Relaxed structures from a DFT study of Y on W's site beside a vacancy of S in free-standing monolayer 2H-WS2

They can include metastable forms and reference structures, such as a clean host or a free molecule. Learned potentials proposed many of the starting structures, and made any amorphous part.

A slab (S71W35Y, charge +1, net moment 4 μB), relaxed in HSE06:
107
Lattice="18.9535 0 0 -9.4768 16.4142 0 0 0 19" pbc="T T F"
S -1.632 4.665 7.808
S 1.634 4.664 7.81
S 3.177 1.801 7.911
S 6.327 1.836 7.946
S 12.626 1.836 7.944
S 15.777 1.801 7.908
S 0.001 1.977 7.874
S 4.761 4.567 7.931
S 14.192 4.567 7.928
S -3.183 7.328 7.916
S 0 7.347 7.892
S 3.183 7.327 7.918
S -4.739 10.03 7.949
S -1.582 10.049 7.923
S 1.581 10.048 7.924
S -3.145 12.76 7.948
S 0 12.771 7.935
S 3.145 12.76 7.947
S -4.675 15.476 7.945
S -1.563 15.504 7.943
S 1.562 15.504 7.942
S 4.675 15.475 7.943
S 9.476 1.836 7.95
S 7.904 4.566 7.956
S 11.049 4.566 7.955
S 6.331 7.301 7.952
S 9.476 7.299 7.966
S 12.622 7.301 7.951
S 4.739 10.029 7.95
S 7.905 10.032 7.977
S 11.048 10.032 7.976
S -6.286 12.733 7.97
S 6.286 12.732 7.97
S 9.477 12.788 8.028
S -7.801 15.438 8.006
S 7.801 15.437 8.005
W -1.593 2.91 9.343
W 1.594 2.91 9.345
W 0 5.492 9.409
W 6.347 0.006 9.506
W 9.477 0.008 9.506
W 12.606 0.006 9.504
W 4.725 2.742 9.488
W 7.898 2.742 9.513
W 11.056 2.742 9.511
W 14.228 2.742 9.485
W -3.166 5.499 9.464
W 3.166 5.499 9.467
W 6.318 5.477 9.508
W 9.477 5.475 9.52
W 12.635 5.477 9.506
W -4.74 8.208 9.502
W -1.583 8.221 9.469
W 1.583 8.221 9.47
W 4.74 8.208 9.504
W 7.896 8.204 9.527
W 11.057 8.204 9.526
W -6.301 10.919 9.529
W -3.148 10.936 9.503
W 0 10.945 9.49
W 3.147 10.936 9.504
W 6.301 10.919 9.53
W 9.477 10.939 9.548
W -4.704 13.662 9.523
W -1.567 13.677 9.504
W 1.567 13.677 9.503
W 4.704 13.662 9.522
W -6.218 16.374 9.515
W 6.217 16.373 9.512
W -7.811 13.617 9.57
W 7.811 13.617 9.57
Y -0.001 0.102 9.73
S 3.043 1.848 10.982
S 15.91 1.848 10.979
S -1.544 4.584 10.996
S 1.544 4.585 10.998
S 4.72 4.566 11.045
S 14.233 4.566 11.043
S -3.147 7.3 11.041
S -0.001 7.29 11.006
S 3.146 7.301 11.043
S 6.302 1.838 11.061
S 9.477 1.83 11.071
S 12.652 1.838 11.059
S 7.893 4.562 11.073
S 11.062 4.562 11.072
S 6.308 7.291 11.075
S 9.477 7.29 11.085
S 12.645 7.29 11.074
S -4.713 10.012 11.074
S -1.568 10.021 11.051
S 1.567 10.021 11.051
S 4.713 10.013 11.075
S 7.89 10.017 11.095
S 11.064 10.017 11.095
S -6.244 12.709 11.11
S 6.244 12.709 11.11
S -3.126 12.751 11.073
S 0 12.758 11.062
S 3.126 12.752 11.072
S 9.476 12.77 11.102
S -4.657 15.494 11.083
S -1.561 15.503 11.067
S 1.562 15.503 11.066
S 4.657 15.494 11.081
S -7.672 15.399 11.192
S 7.671 15.399 11.191

A slab (S71W35Y, charge +1), relaxed in HSE06:
107
Lattice="18.9535 0 0 -9.4768 16.4142 0 0 0 19" pbc="T T F"
S -0.001 1.929 7.81
S -1.623 4.667 7.787
S 1.623 4.667 7.788
S 3.174 1.798 7.902
S 6.324 1.833 7.95
S 12.628 1.833 7.949
S 15.778 1.797 7.901
S 4.762 4.561 7.925
S 14.19 4.561 7.924
S -3.183 7.328 7.905
S 3.182 7.329 7.906
S 0 7.366 7.868
S -1.584 10.058 7.918
S 1.583 10.058 7.919
S -0.001 12.779 7.939
S -1.564 15.508 7.949
S 1.563 15.508 7.949
S 9.476 1.838 7.959
S 7.904 4.565 7.958
S 11.048 4.565 7.958
S 6.332 7.301 7.952
S 9.476 7.3 7.972
S 12.62 7.301 7.951
S -4.741 10.031 7.954
S 4.74 10.031 7.955
S 7.91 10.039 7.987
S 11.042 10.039 7.987
S -6.281 12.734 7.985
S 6.28 12.734 7.987
S -3.146 12.766 7.954
S 3.145 12.766 7.954
S -4.683 15.479 7.961
S 4.682 15.479 7.961
S 9.476 12.817 8.062
S -7.839 15.453 8.088
S 7.838 15.452 8.089
W -1.555 2.885 9.297
W 1.553 2.885 9.298
W -3.159 5.493 9.449
W 0 5.505 9.377
W 3.158 5.494 9.449
W 6.348 0.007 9.514
W 9.476 0.01 9.514
W 12.604 0.007 9.514
W 4.715 2.742 9.482
W 7.893 2.743 9.518
W 11.06 2.743 9.517
W 14.237 2.742 9.481
W 6.315 5.475 9.506
W 9.476 5.473 9.524
W 12.637 5.475 9.505
W -4.737 8.203 9.5
W -1.583 8.224 9.456
W 1.582 8.224 9.457
W 4.737 8.203 9.5
W 7.894 8.205 9.532
W 11.058 8.205 9.531
W -6.304 10.916 9.538
W -3.146 10.938 9.505
W -0.001 10.947 9.488
W 3.145 10.938 9.506
W 6.303 10.916 9.539
W -4.701 13.662 9.537
W -1.567 13.681 9.51
W 1.566 13.682 9.51
W 4.699 13.662 9.538
W -6.226 16.388 9.534
W 6.224 16.387 9.534
W 9.476 10.948 9.565
W -7.782 13.626 9.598
W 7.781 13.627 9.598
Y 0 0.229 9.874
S 3 1.872 10.978
S 15.952 1.871 10.977
S -1.523 4.57 10.956
S 1.523 4.571 10.957
S 4.706 4.564 11.038
S 14.246 4.564 11.037
S -3.137 7.289 11.031
S -0.001 7.286 10.987
S 3.136 7.29 11.031
S -1.566 10.016 11.046
S 1.564 10.016 11.047
S 6.291 1.842 11.064
S 9.476 1.835 11.076
S 12.662 1.843 11.064
S 7.887 4.564 11.076
S 11.065 4.564 11.076
S 6.302 7.287 11.075
S 9.476 7.288 11.088
S 12.651 7.287 11.074
S -4.707 10.003 11.075
S 4.706 10.003 11.076
S 7.889 10.014 11.105
S 11.064 10.014 11.105
S -6.224 12.693 11.127
S -3.119 12.749 11.08
S 3.118 12.749 11.081
S 6.223 12.693 11.128
S -0.001 12.757 11.065
S 9.477 12.784 11.118
S -4.653 15.5 11.095
S -1.561 15.505 11.076
S 1.56 15.506 11.076
S 4.651 15.501 11.095
S -7.657 15.385 11.213
S 7.657 15.384 11.213

A slab (S71W35Y, net moment 1 μB), relaxed in HSE06:
107
Lattice="18.9535 0 0 -9.4768 16.4142 0 0 0 19" pbc="T T F"
S 0 1.983 7.788
S -1.622 4.682 7.821
S 1.622 4.682 7.821
S 3.16 1.799 7.931
S 15.793 1.799 7.931
S -3.183 7.332 7.946
S 3.182 7.332 7.946
S 0 7.379 7.903
S 6.322 1.831 7.98
S 9.477 1.835 7.994
S 12.632 1.831 7.98
S 4.757 4.562 7.96
S 7.902 4.563 7.995
S 11.051 4.563 7.996
S 14.196 4.561 7.961
S 6.33 7.299 7.992
S 9.477 7.295 8.009
S 12.623 7.299 7.992
S -4.74 10.03 7.99
S 4.739 10.03 7.99
S 7.905 10.03 8.022
S 11.048 10.03 8.022
S -1.584 10.061 7.959
S 1.584 10.061 7.959
S -6.291 12.732 8.02
S 6.291 12.732 8.02
S -3.146 12.764 7.988
S 0 12.778 7.976
S 3.146 12.764 7.988
S -4.679 15.473 7.983
S -1.564 15.506 7.983
S 1.564 15.506 7.983
S 4.679 15.473 7.983
S 9.477 12.782 8.07
S -7.818 15.439 8.058
S 7.818 15.439 8.059
W -1.53 2.9 9.325
W 1.53 2.9 9.324
W 0 5.52 9.409
W 6.344 0.006 9.542
W 9.477 0.007 9.547
W 12.61 0.006 9.543
W 4.709 2.738 9.509
W 14.245 2.738 9.51
W -3.156 5.496 9.486
W 3.155 5.496 9.486
W 6.312 5.471 9.542
W 12.642 5.471 9.543
W -4.736 8.206 9.54
W -1.582 8.228 9.496
W 1.582 8.228 9.496
W 4.736 8.206 9.539
W -3.149 10.941 9.543
W 3.149 10.941 9.543
W 0 10.95 9.526
W -1.569 13.68 9.545
W 1.569 13.68 9.545
W -6.236 16.373 9.542
W 6.236 16.373 9.543
W 7.89 2.739 9.551
W 11.063 2.739 9.551
W 9.477 5.469 9.561
W 7.896 8.2 9.569
W 11.058 8.2 9.569
W -6.3 10.915 9.572
W 6.299 10.915 9.572
W 9.477 10.937 9.594
W -7.826 13.625 9.613
W 7.826 13.625 9.613
W -4.703 13.663 9.564
W 4.703 13.663 9.564
Y 0 0.193 9.771
S 2.984 1.866 10.985
S 15.969 1.866 10.986
S -1.513 4.574 10.993
S 1.513 4.573 10.993
S 0 7.293 11.026
S 6.282 1.838 11.093
S 9.477 1.831 11.108
S 12.671 1.838 11.093
S 4.701 4.556 11.07
S 7.885 4.559 11.11
S 11.068 4.559 11.11
S 14.252 4.556 11.071
S -3.136 7.291 11.07
S 3.136 7.29 11.069
S 6.302 7.284 11.111
S 9.477 7.284 11.126
S 12.652 7.284 11.111
S -4.709 10.008 11.114
S -1.567 10.021 11.084
S 1.567 10.021 11.084
S 4.709 10.008 11.114
S 7.887 10.012 11.138
S 11.066 10.012 11.138
S -6.247 12.71 11.145
S 6.247 12.71 11.146
S -3.127 12.754 11.114
S 0 12.76 11.101
S 3.127 12.754 11.114
S 9.477 12.763 11.149
S -4.668 15.5 11.115
S -1.566 15.506 11.106
S 1.566 15.506 11.106
S 4.668 15.5 11.115
S -7.69 15.409 11.212
S 7.69 15.409 11.212

A slab (S71W35Y, net moment 3 μB), relaxed in HSE06:
107
Lattice="18.9535 0 0 -9.4768 16.4142 0 0 0 19" pbc="T T F"
S 0.001 1.944 7.786
S -1.619 4.669 7.796
S 1.621 4.668 7.799
S 3.163 1.795 7.914
S 15.792 1.794 7.911
S 4.757 4.559 7.937
S 14.197 4.56 7.934
S -3.181 7.329 7.918
S 3.182 7.328 7.92
S 0.001 7.372 7.876
S -1.584 10.06 7.929
S 1.584 10.06 7.93
S 0 12.779 7.948
S 6.32 1.833 7.958
S 9.476 1.836 7.968
S 12.633 1.833 7.956
S 7.902 4.562 7.971
S 11.051 4.562 7.97
S 6.33 7.297 7.966
S 9.477 7.295 7.983
S 12.624 7.298 7.964
S -4.741 10.031 7.962
S 4.741 10.03 7.963
S 7.906 10.031 7.995
S 11.048 10.031 7.994
S -6.294 12.737 7.99
S 6.293 12.736 7.99
S -3.149 12.766 7.961
S 3.148 12.765 7.961
S 9.476 12.787 8.048
S -7.826 15.446 8.034
S 7.824 15.445 8.033
S -4.685 15.475 7.959
S -1.566 15.508 7.958
S 1.564 15.507 7.957
S 4.683 15.474 7.957
W -1.525 2.892 9.306
W 1.526 2.89 9.307
W 0.001 5.514 9.385
W 6.34 0.004 9.519
W 9.476 0.008 9.521
W 12.612 0.005 9.517
W 4.708 2.739 9.489
W 7.891 2.739 9.527
W 11.063 2.739 9.526
W 14.246 2.74 9.486
W -3.154 5.493 9.459
W 3.155 5.493 9.462
W 6.311 5.471 9.518
W 9.477 5.47 9.535
W 12.643 5.471 9.516
W -4.735 8.205 9.511
W -1.581 8.226 9.467
W 1.582 8.226 9.467
W 4.736 8.205 9.512
W 7.895 8.2 9.542
W 11.059 8.2 9.541
W -6.301 10.919 9.544
W -3.149 10.94 9.513
W 0 10.95 9.497
W 3.149 10.94 9.514
W 6.301 10.918 9.545
W -4.708 13.663 9.538
W -1.569 13.681 9.517
W 1.569 13.681 9.516
W 4.707 13.663 9.538
W -6.234 16.378 9.523
W 6.231 16.377 9.521
W 9.477 10.936 9.567
W -7.82 13.624 9.59
W 7.819 13.624 9.59
Y -0.001 0.165 9.782
S 2.986 1.86 10.972
S 15.967 1.859 10.969
S -1.514 4.571 10.97
S 1.515 4.571 10.971
S 4.7 4.558 11.048
S 14.254 4.558 11.046
S -3.135 7.29 11.04
S 0 7.291 10.998
S 3.135 7.29 11.042
S 6.283 1.838 11.07
S 9.477 1.831 11.084
S 12.671 1.838 11.068
S 7.886 4.559 11.086
S 11.069 4.559 11.084
S 6.301 7.285 11.085
S 9.477 7.285 11.098
S 12.653 7.284 11.083
S -4.71 10.008 11.084
S -1.567 10.02 11.054
S 1.567 10.02 11.055
S 4.71 10.009 11.085
S 7.887 10.013 11.11
S 11.067 10.013 11.11
S -6.247 12.709 11.123
S 6.246 12.71 11.123
S -3.128 12.753 11.085
S 0 12.76 11.072
S 3.127 12.753 11.085
S 9.476 12.765 11.121
S -4.67 15.499 11.094
S -1.566 15.505 11.08
S 1.566 15.505 11.079
S 4.668 15.5 11.092
S -7.683 15.398 11.213
S 7.678 15.4 11.213

A slab (S71W35Y, net moment 1 μB), relaxed in HSE06:
107
Lattice="18.9535 0 0 -9.4768 16.4142 0 0 0 19" pbc="T T F"
S -0.001 1.963 7.793
S -1.622 4.676 7.809
S 1.622 4.673 7.812
S 3.17 1.799 7.914
S 15.786 1.791 7.918
S 4.76 4.563 7.945
S 14.196 4.563 7.946
S -3.182 7.331 7.934
S 3.182 7.329 7.932
S -0.001 7.372 7.892
S -1.584 10.058 7.946
S 1.583 10.057 7.945
S 6.326 1.83 7.964
S 9.478 1.835 7.977
S 12.631 1.832 7.964
S 7.905 4.564 7.979
S 11.052 4.564 7.98
S 6.332 7.299 7.976
S 9.478 7.297 7.995
S 12.624 7.3 7.979
S -4.74 10.031 7.979
S 4.739 10.028 7.975
S 7.907 10.031 8.008
S 11.049 10.032 8.009
S -6.291 12.734 8.007
S 6.289 12.731 8.001
S -3.147 12.762 7.975
S -0.001 12.775 7.961
S 3.145 12.761 7.972
S 7.812 15.439 8.042
S -4.681 15.475 7.972
S -1.563 15.504 7.967
S 1.562 15.504 7.966
S 4.674 15.47 7.963
S 9.474 12.787 8.06
S -7.824 15.441 8.052
W -1.531 2.89 9.312
W 1.544 2.883 9.315
W 0 5.512 9.399
W 6.347 0.005 9.527
W 9.477 0.007 9.53
W 12.608 0.003 9.525
W 4.715 2.739 9.495
W 7.893 2.74 9.534
W 11.062 2.739 9.535
W 14.243 2.739 9.494
W -3.156 5.494 9.473
W 3.158 5.494 9.472
W 6.314 5.472 9.526
W 9.478 5.47 9.545
W 12.642 5.471 9.528
W -4.735 8.206 9.528
W -1.581 8.225 9.484
W 1.581 8.224 9.483
W 4.736 8.204 9.524
W -3.148 10.94 9.53
W 0 10.948 9.513
W 3.147 10.937 9.527
W -1.569 13.679 9.53
W 1.567 13.679 9.528
W 4.702 13.661 9.547
W -6.237 16.382 9.532
W 6.22 16.374 9.526
W 7.896 8.201 9.554
W 11.058 8.202 9.556
W -6.301 10.918 9.561
W 6.299 10.916 9.557
W 9.478 10.938 9.581
W -7.82 13.631 9.602
W 7.816 13.619 9.6
W -4.703 13.662 9.551
Y -0.015 0.177 9.773
S 3.004 1.868 10.98
S 15.961 1.854 10.975
S -1.517 4.567 10.981
S 1.518 4.565 10.978
S 0.001 7.287 11.014
S 6.288 1.838 11.078
S 9.478 1.831 11.092
S 12.67 1.837 11.076
S 4.706 4.557 11.056
S 7.887 4.559 11.095
S 11.068 4.558 11.095
S 14.251 4.555 11.058
S -3.136 7.288 11.057
S 3.137 7.288 11.055
S 6.302 7.284 11.096
S 9.477 7.285 11.111
S 12.652 7.284 11.098
S -4.709 10.008 11.102
S -1.566 10.019 11.072
S 1.567 10.018 11.07
S 4.709 10.006 11.098
S 7.887 10.014 11.123
S 11.066 10.014 11.126
S -6.246 12.713 11.136
S 6.242 12.707 11.134
S -3.126 12.754 11.101
S 0 12.759 11.086
S 3.125 12.752 11.097
S 9.472 12.769 11.134
S -4.666 15.503 11.099
S -1.564 15.505 11.091
S 1.564 15.505 11.09
S 4.661 15.497 11.101
S -7.685 15.415 11.207
S 7.674 15.401 11.207

A slab (S71W35Y, charge -1), relaxed in r2SCAN+rVV10:
107
Lattice="19.0199 0 0 -9.5099 16.4717 0 0 0 19" pbc="T T F"
S 0 2.034 7.812
S 15.831 1.822 7.95
S -1.63 4.694 7.885
S 1.63 4.694 7.885
S 3.189 1.822 7.95
S 6.353 1.838 8.016
S 9.51 1.842 8.036
S 12.666 1.838 8.016
S 4.774 4.588 8.007
S 7.931 4.584 8.041
S 11.089 4.584 8.04
S 14.246 4.588 8.007
S 6.35 7.329 8.043
S 12.669 7.329 8.043
S -3.189 7.357 8.001
S 0 7.396 7.963
S 3.189 7.356 8.002
S -4.749 10.06 8.04
S -1.587 10.089 8.014
S 1.586 10.089 8.014
S 4.748 10.06 8.04
S -3.149 12.801 8.03
S 0 12.815 8.024
S 3.148 12.801 8.03
S -7.808 15.463 8.048
S -4.682 15.529 8.015
S 4.682 15.529 8.015
S 7.808 15.463 8.048
S -1.563 15.554 8.022
S 1.563 15.554 8.022
S 9.51 7.326 8.058
S 7.93 10.066 8.066
S 11.09 10.066 8.066
S -6.295 12.76 8.052
S 6.295 12.76 8.052
S 9.51 12.822 8.091
W -1.55 2.876 9.374
W 1.55 2.876 9.374
W 4.734 2.748 9.549
W 14.286 2.747 9.549
W -3.167 5.517 9.544
W 0 5.532 9.472
W 3.167 5.517 9.544
W 6.374 0.004 9.582
W 9.51 0.004 9.593
W 12.645 0.004 9.581
W 7.919 2.751 9.596
W 11.1 2.751 9.596
W 6.336 5.493 9.594
W 9.51 5.492 9.611
W 12.684 5.493 9.594
W -4.749 8.234 9.597
W 4.749 8.234 9.597
W 7.923 8.234 9.621
W 11.096 8.234 9.621
W -1.586 8.252 9.559
W 1.586 8.252 9.559
W -6.316 10.953 9.62
W -3.156 10.978 9.597
W 0 10.985 9.585
W 3.156 10.978 9.598
W 6.316 10.952 9.62
W 9.51 10.986 9.633
W -7.848 13.681 9.626
W -4.713 13.71 9.601
W -1.573 13.726 9.594
W 1.572 13.726 9.593
W 4.713 13.71 9.601
W 7.847 13.681 9.626
W -6.265 16.452 9.558
W 6.265 16.451 9.557
Y 0 0.172 9.654
S 3.022 1.873 11.029
S 15.998 1.873 11.029
S -1.524 4.566 11.045
S 1.524 4.566 11.046
S 6.308 1.841 11.14
S 12.711 1.841 11.139
S 4.724 4.567 11.125
S 14.296 4.567 11.124
S -3.148 7.312 11.135
S 0 7.31 11.094
S 3.147 7.312 11.136
S -1.573 10.056 11.148
S 1.573 10.056 11.148
S -4.695 15.564 11.143
S 4.694 15.564 11.143
S 9.51 1.837 11.157
S 7.914 4.574 11.164
S 11.106 4.574 11.164
S 6.326 7.311 11.169
S 9.51 7.314 11.181
S 12.694 7.311 11.169
S -4.726 10.046 11.173
S 4.726 10.046 11.173
S 7.918 10.059 11.188
S 11.102 10.059 11.188
S -6.273 12.767 11.182
S -3.14 12.803 11.166
S 0 12.807 11.158
S 3.14 12.803 11.166
S 6.273 12.767 11.182
S 9.51 12.833 11.173
S -7.744 15.493 11.188
S 7.743 15.494 11.188
S -1.572 15.56 11.157
S 1.572 15.561 11.157

A slab (S71W35Y, charge -1, net moment 2 μB), relaxed in r2SCAN+rVV10:
107
Lattice="19.0199 0 0 -9.5099 16.4717 0 0 0 19" pbc="T T F"
S 0 2.001 7.781
S -1.624 4.698 7.842
S 1.622 4.699 7.842
S 3.16 1.805 7.948
S 15.857 1.807 7.947
S -0.001 7.406 7.925
S 6.339 1.838 7.997
S 9.509 1.84 8.012
S 12.679 1.837 7.997
S 4.767 4.576 7.98
S 7.927 4.577 8.015
S 11.091 4.577 8.015
S 14.251 4.576 7.98
S 6.349 7.323 8.011
S 9.509 7.318 8.025
S 12.67 7.323 8.011
S -3.192 7.359 7.967
S 3.191 7.359 7.968
S -4.756 10.067 8.006
S -1.59 10.097 7.979
S 1.589 10.098 7.979
S 4.755 10.068 8.006
S 7.928 10.061 8.034
S 11.09 10.061 8.035
S -6.325 12.782 8.033
S -3.159 12.808 8.003
S 0 12.823 7.994
S 3.159 12.808 8.003
S 6.324 12.782 8.033
S -7.833 15.491 8.026
S -4.695 15.527 7.993
S 4.695 15.528 7.993
S 7.833 15.491 8.027
S -1.571 15.559 8.001
S 1.57 15.56 8.001
S 9.51 12.807 8.058
W -1.523 2.91 9.352
W 1.52 2.911 9.351
W -0.001 5.544 9.437
W 4.718 2.744 9.53
W 14.3 2.744 9.53
W -3.164 5.516 9.51
W 3.162 5.517 9.511
W -1.588 8.259 9.522
W 1.586 8.26 9.522
W -6.27 16.421 9.548
W 6.271 16.423 9.548
W 6.36 0.004 9.561
W 9.509 0.006 9.569
W 12.658 0.005 9.561
W 7.915 2.746 9.573
W 11.103 2.746 9.573
W 6.329 5.489 9.565
W 9.509 5.487 9.583
W 12.689 5.489 9.565
W -4.752 8.238 9.562
W 4.75 8.238 9.563
W 7.923 8.227 9.588
W 11.096 8.227 9.588
W -6.321 10.958 9.588
W -3.162 10.981 9.564
W 0 10.991 9.55
W 3.161 10.981 9.564
W 6.321 10.959 9.589
W 9.509 10.974 9.605
W -7.896 13.677 9.615
W -4.725 13.713 9.578
W -1.577 13.727 9.566
W 1.576 13.727 9.566
W 4.724 13.714 9.578
W 7.896 13.679 9.615
Y 0.001 0.163 9.711
S 2.984 1.862 11.003
S 16.032 1.863 11.003
S -1.517 4.588 11.026
S 1.516 4.589 11.026
S 6.297 1.842 11.118
S 9.509 1.836 11.134
S 12.72 1.842 11.118
S 4.713 4.567 11.097
S 7.91 4.573 11.136
S 11.108 4.573 11.136
S 14.305 4.568 11.097
S -3.148 7.318 11.098
S -0.001 7.323 11.058
S 3.147 7.318 11.098
S 6.323 7.31 11.136
S 12.696 7.31 11.136
S -4.731 10.05 11.14
S -1.575 10.061 11.112
S 1.574 10.061 11.112
S 4.73 10.05 11.14
S -3.146 12.802 11.137
S 0 12.808 11.128
S 3.146 12.802 11.137
S -4.698 15.554 11.132
S -1.576 15.56 11.13
S 1.575 15.56 11.131
S 4.698 15.555 11.131
S 9.509 7.31 11.15
S 7.914 10.05 11.156
S 11.104 10.05 11.156
S -6.294 12.771 11.155
S 6.293 12.772 11.155
S 9.51 12.798 11.17
S -7.742 15.48 11.219
S 7.742 15.482 11.219

A slab (S71W35Y, charge -1), relaxed in HSE06:
107
Lattice="18.9535 0 0 -9.4768 16.4142 0 0 0 19" pbc="T T F"
S 0 2.035 7.815
S -1.626 4.676 7.895
S 1.625 4.676 7.895
S 3.178 1.819 7.958
S 6.332 1.832 8.023
S 9.477 1.835 8.042
S 12.621 1.832 8.023
S 15.775 1.819 7.958
S 4.757 4.573 8.015
S 7.903 4.569 8.047
S 11.05 4.569 8.047
S 14.196 4.573 8.015
S -3.178 7.329 8.01
S 3.177 7.329 8.01
S 0 7.37 7.97
S -4.731 10.023 8.046
S 4.731 10.023 8.047
S -1.581 10.053 8.021
S 1.581 10.053 8.021
S -3.137 12.756 8.036
S 0 12.769 8.031
S 3.136 12.756 8.036
S -4.664 15.475 8.021
S -1.557 15.5 8.028
S 1.557 15.5 8.028
S 4.664 15.475 8.021
S 6.328 7.303 8.05
S 9.477 7.3 8.064
S 12.625 7.303 8.05
S 7.901 10.03 8.072
S 11.052 10.03 8.072
S -6.27 12.712 8.057
S 6.269 12.712 8.057
S 9.477 12.778 8.096
S -7.771 15.402 8.05
S 7.771 15.402 8.05
W -1.543 2.864 9.379
W 1.542 2.864 9.379
W -3.156 5.497 9.548
W 0 5.514 9.474
W 3.156 5.497 9.548
W 6.353 0.004 9.583
W 9.477 0.004 9.595
W 12.6 0.004 9.583
Y 0 0.163 9.644
W 4.719 2.74 9.552
W 7.892 2.742 9.598
W 11.061 2.742 9.598
W 14.234 2.74 9.552
W 6.315 5.474 9.597
W 9.477 5.473 9.613
W 12.639 5.474 9.597
W -4.732 8.205 9.6
W -1.58 8.223 9.562
W 1.58 8.223 9.562
W 4.732 8.205 9.6
W 7.896 8.205 9.623
W 11.057 8.205 9.623
W -6.293 10.913 9.621
W -3.145 10.939 9.6
W 0 10.946 9.587
W 3.145 10.939 9.6
W 6.293 10.913 9.622
W 9.477 10.947 9.634
W -7.816 13.632 9.625
W 7.816 13.632 9.626
W -4.695 13.661 9.602
W -1.567 13.678 9.595
W 1.567 13.678 9.595
W 4.695 13.661 9.602
W -6.242 16.396 9.558
W 6.242 16.396 9.558
S 3.016 1.869 11.027
S 15.937 1.869 11.027
S -1.517 4.551 11.046
S 1.517 4.551 11.046
S 6.288 1.835 11.137
S 12.665 1.835 11.137
S 4.708 4.552 11.124
S 14.245 4.552 11.123
S -3.136 7.286 11.134
S 0 7.283 11.093
S 3.136 7.286 11.134
S -1.567 10.02 11.146
S 1.567 10.02 11.146
S -4.677 15.509 11.14
S 4.677 15.509 11.139
S 9.477 1.831 11.154
S 7.887 4.558 11.162
S 11.066 4.558 11.162
S 6.304 7.286 11.167
S 9.477 7.289 11.179
S 12.649 7.286 11.167
S -4.709 10.011 11.171
S 4.709 10.011 11.171
S 7.89 10.024 11.185
S 11.063 10.024 11.185
S -6.25 12.721 11.178
S 6.249 12.721 11.178
S -3.129 12.759 11.163
S 0 12.762 11.155
S 3.129 12.759 11.163
S 9.477 12.79 11.168
S -7.711 15.436 11.179
S 7.711 15.436 11.179
S -1.566 15.506 11.154
S 1.566 15.506 11.154

A slab (S71W35Y, charge -1, net moment 2 μB), relaxed in HSE06:
107
Lattice="18.9535 0 0 -9.4768 16.4142 0 0 0 19" pbc="T T F"
S 0 1.987 7.785
S -1.619 4.682 7.839
S 1.619 4.682 7.838
S 3.151 1.797 7.948
S 15.803 1.797 7.949
S 0 7.383 7.919
S 6.318 1.831 7.994
S 9.477 1.834 8.01
S 12.635 1.831 7.995
S 4.752 4.561 7.977
S 7.901 4.561 8.013
S 11.053 4.561 8.013
S 14.201 4.56 7.978
S -3.181 7.333 7.964
S 3.181 7.333 7.964
S 6.328 7.297 8.009
S 9.477 7.292 8.024
S 12.626 7.297 8.009
S -4.74 10.033 8.004
S 4.74 10.033 8.004
S 7.901 10.025 8.034
S 11.052 10.025 8.034
S -1.584 10.063 7.976
S 1.584 10.063 7.976
S -6.306 12.738 8.033
S 6.306 12.738 8.033
S -3.149 12.763 8.001
S 0 12.778 7.991
S 3.149 12.763 8.001
S -7.8 15.435 8.023
S 7.8 15.435 8.024
S -4.676 15.471 7.991
S -1.564 15.504 7.999
S 1.564 15.505 7.999
S 4.677 15.471 7.991
S 9.477 12.758 8.057
W -1.511 2.903 9.344
W 1.512 2.902 9.343
W 0 5.528 9.426
W 4.704 2.736 9.522
W 14.25 2.736 9.524
W -3.152 5.497 9.503
W 3.152 5.497 9.503
W -1.581 8.231 9.513
W 1.581 8.231 9.513
W 0 10.952 9.543
W -6.243 16.362 9.542
W 6.244 16.362 9.544
W 6.34 0.004 9.554
W 9.477 0.006 9.563
W 12.613 0.004 9.555
W 7.889 2.737 9.566
W 11.065 2.737 9.566
W 6.308 5.469 9.558
W 9.477 5.468 9.576
W 12.645 5.469 9.559
W -4.735 8.209 9.556
W 4.735 8.209 9.556
W 7.896 8.197 9.583
W 11.058 8.197 9.583
W -6.299 10.92 9.583
W -3.151 10.942 9.557
W 3.151 10.942 9.557
W 6.299 10.92 9.583
W 9.477 10.932 9.601
W 7.873 13.627 9.612
W 11.08 13.627 9.612
W -4.708 13.665 9.572
W -1.571 13.679 9.559
W 1.571 13.679 9.559
W 4.708 13.665 9.573
Y 0 0.138 9.709
S 2.977 1.856 10.989
S 15.976 1.856 10.99
S -1.508 4.575 11.014
S 1.508 4.575 11.013
S 0 7.297 11.044
S 6.277 1.836 11.106
S 9.477 1.829 11.123
S 12.676 1.835 11.106
S 4.697 4.552 11.086
S 7.883 4.556 11.125
S 11.07 4.556 11.125
S 14.257 4.552 11.086
S -3.136 7.293 11.086
S 3.135 7.293 11.086
S 6.3 7.284 11.125
S 9.477 7.283 11.14
S 12.653 7.284 11.125
S -4.714 10.014 11.129
S -1.569 10.025 11.1
S 1.568 10.024 11.1
S 4.713 10.014 11.129
S 7.886 10.013 11.147
S 11.067 10.013 11.147
S -6.273 12.727 11.146
S 6.273 12.727 11.146
S -3.135 12.756 11.126
S 0 12.762 11.116
S 3.135 12.756 11.126
S -4.678 15.498 11.122
S -1.569 15.505 11.119
S 1.569 15.505 11.119
S 4.678 15.498 11.122
S 9.477 12.748 11.163
S -7.705 15.425 11.214
S 7.706 15.425 11.215
